Relaxed crystal structures

GdNbN2S (Cmcm), relaxed in PBE:
{"group": "Cmcm", "cell": {"a": 3.924, "b": 19.051, "c": 4.149}, "sites": [["Gd", "4c", 0, 0.3501, 0.25], ["Nb", "4c", 0, 0.0561, 0.25], ["S", "4c", 0, 0.1971, 0.25], ["N", "4c", 0, 0.582, 0.25], ["N", "4c", 0, 0.9476, 0.25]]}

GdVN2S (Cmcm), relaxed in PBE:
{"group": "Cmcm", "cell": {"a": 3.723, "b": 18.883, "c": 3.971}, "sites": [["Gd", "4c", 0, 0.3546, 0.25], ["V", "4c", 0, 0.048, 0.25], ["S", "4c", 0, 0.1952, 0.25], ["N", "4c", 0, 0.5727, 0.25], ["N", "4c", 0, 0.9489, 0.25]]}

GdMoN2S (Cmcm), relaxed in PBE:
{"group": "Cmcm", "cell": {"a": 3.836, "b": 18.727, "c": 4.108}, "sites": [["Gd", "4c", 0, 0.3524, 0.25], ["Mo", "4c", 0, 0.05, 0.25], ["S", "4c", 0, 0.1944, 0.25], ["N", "4c", 0, 0.5704, 0.25], ["N", "4c", 0, 0.9417, 0.25]]}

GdNbN2S (P3m1), relaxed in PBE:
{"group": "P3m1", "cell": {"a": 3.698, "c": 6.446}, "sites": [["S", "1a", 0, 0, 0], ["Gd", "1b", "1/3", "2/3", 0.3119], ["N", "1c", "2/3", "1/3", 0.4253], ["N", "1b", "1/3", "2/3", 0.6883], ["Nb", "1c", "2/3", "1/3", 0.7234]]}
